Relaxed point defects in LaSCl (P21/c)

Each is one defect in a periodic cell, named by the atoms that it adds and removes. Nearby atoms may have rearranged, and its site needn't be the most stable one. Unless it was free, the lattice is the bulk crystal's, which may come from another functional.

One S vacancy (Cl16La16S15, charge +2), loosely relaxed in r2SCAN+rVV10:
47
Lattice="-5.7587 7.0163 -6.8591 -5.7587 -7.0163 -6.8591 -8.2692 7.0163 7.0897" pbc="T T T"
Cl -11.494 2.355 -11.343
S -8.995 -1.74 -10.359
La -10.362 3.064 -8.707
La -7.68 -0.301 -8.279
Cl -12.195 1.126 -7.846
S -9.559 5.241 -7.084
S -9.643 -1.804 -6.879
S -8.918 1.745 -6.708
S -16.653 5.226 -6.747
Cl -6.371 -1.149 -5.714
Cl -13.393 5.801 -5.597
Cl -6.389 5.904 -5.595
La -10.845 7.257 -5.375
La -10.873 0.244 -5.286
La -17.847 7.297 -5.178
La -8.278 -3.23 -4.779
La -8.303 3.778 -4.81
La -15.301 3.744 -4.662
Cl -5.75 2.427 -4.574
Cl -12.781 2.298 -4.365
S -10.244 -1.73 -3.375
S -10.293 5.284 -3.417
S -9.505 1.725 -3.233
S -9.528 8.722 -3.245
S -16.561 8.865 -3.117
Cl -6.939 -2.29 -2.272
Cl -7.069 4.633 -2.21
Cl -14.052 4.644 -2.092
La -4.504 3.217 -1.961
La -11.502 10.296 -1.87
La -11.478 3.243 -1.844
La -8.883 -0.297 -1.303
La -8.962 6.705 -1.306
La -1.737 -0.135 -1.23
Cl -6.351 1.149 -1.047
Cl -13.469 8.289 -1.013
Cl -13.309 1.21 -0.857
S -3.116 1.816 0.14
S -10.1 1.756 0.225
S -10.166 8.826 0.194
S -10.963 5.207 0.282
Cl -7.638 5.814 1.231
La -12.241 7.456 1.427
La -9.359 3.649 2.058
Cl -6.904 2.344 2.386
S -10.871 8.48 3.686
Cl -8.51 4.701 4.651

One S vacancy (Cl16La16S15), loosely relaxed in r2SCAN+rVV10:
47
Lattice="-5.7587 7.0163 -6.8591 -5.7587 -7.0163 -6.8591 -8.2692 7.0163 7.0897" pbc="T T T"
S -9.011 -1.726 -10.365
La -10.228 3.264 -8.85
La -7.665 -0.273 -8.279
Cl -12.123 1.155 -7.937
S -9.652 -1.789 -6.884
S -9.642 5.249 -6.949
S -16.659 5.217 -6.76
S -8.909 1.798 -6.746
Cl -6.418 -1.156 -5.691
Cl -6.408 5.873 -5.695
Cl -13.411 5.833 -5.589
La -10.876 0.276 -5.335
La -10.869 7.302 -5.346
La -17.872 7.301 -5.219
La -8.297 -3.24 -4.8
La -8.291 3.794 -4.81
La -15.315 3.758 -4.669
Cl -5.716 -4.624 -4.561
Cl -5.743 2.364 -4.547
Cl -12.759 2.345 -4.412
Cl -12.764 9.361 -4.415
S -10.277 -1.723 -3.389
S -10.282 5.293 -3.4
S -9.51 1.723 -3.247
S -9.514 8.73 -3.24
S -16.542 8.762 -3.126
Cl -7.009 -2.318 -2.254
Cl -7.051 4.644 -2.212
Cl -14.067 4.626 -2.087
Cl -14.076 11.654 -2.083
La -4.488 3.218 -1.954
La -11.511 10.239 -1.85
La -11.493 3.223 -1.833
La -1.876 -0.295 -1.448
La -8.919 -0.278 -1.295
La -8.931 6.727 -1.295
Cl -13.357 1.136 -0.95
Cl -6.364 1.151 -1.05
Cl -13.371 8.126 -0.948
S -3.104 1.776 0.12
S -10.935 5.21 0.147
S -10.116 1.797 0.261
S -10.175 8.783 0.251
Cl -7.661 5.865 1.264
La -12.137 7.26 1.666
La -9.552 3.828 2.214
S -10.815 8.667 3.719

One S vacancy (Cl16La16S15, charge +1, atomic moments summing to 0.3 μB), loosely relaxed in r2SCAN+rVV10:
47
Lattice="-5.7587 7.0163 -6.8591 -5.7587 -7.0163 -6.8591 -8.2692 7.0163 7.0897" pbc="T T T"
S -9.004 -1.727 -10.363
La -10.289 3.166 -8.781
La -7.668 -0.291 -8.275
Cl -12.147 1.147 -7.908
S -9.608 5.243 -7.001
S -9.65 -1.798 -6.88
S -16.66 5.222 -6.755
S -8.913 1.773 -6.728
Cl -6.398 -1.15 -5.694
Cl -6.413 5.901 -5.657
Cl -13.405 5.827 -5.591
La -10.865 7.284 -5.359
La -10.876 0.26 -5.311
La -17.869 7.298 -5.202
La -8.288 -3.237 -4.791
La -8.296 3.785 -4.808
La -15.306 3.76 -4.67
Cl -5.738 2.396 -4.57
Cl -5.715 -4.626 -4.534
Cl -12.765 2.331 -4.401
S -10.263 -1.727 -3.382
S -10.289 5.288 -3.411
S -9.51 1.724 -3.239
S -9.526 8.727 -3.248
S -16.549 8.795 -3.114
Cl -6.982 -2.31 -2.257
Cl -7.058 4.642 -2.213
Cl -14.065 4.628 -2.085
Cl -14.14 11.658 -2.112
La -4.496 3.223 -1.961
La -11.507 10.262 -1.857
La -11.494 3.229 -1.841
La -1.825 -0.232 -1.366
La -8.906 -0.283 -1.296
La -8.945 6.719 -1.309
Cl -6.359 1.152 -1.052
Cl -13.399 8.18 -0.962
Cl -13.344 1.15 -0.92
S -3.106 1.786 0.122
S -10.944 5.212 0.183
S -10.17 8.799 0.229
S -10.115 1.79 0.253
Cl -7.664 5.853 1.255
La -12.175 7.338 1.568
La -9.49 3.759 2.158
Cl -6.978 2.358 2.411
S -10.829 8.609 3.704
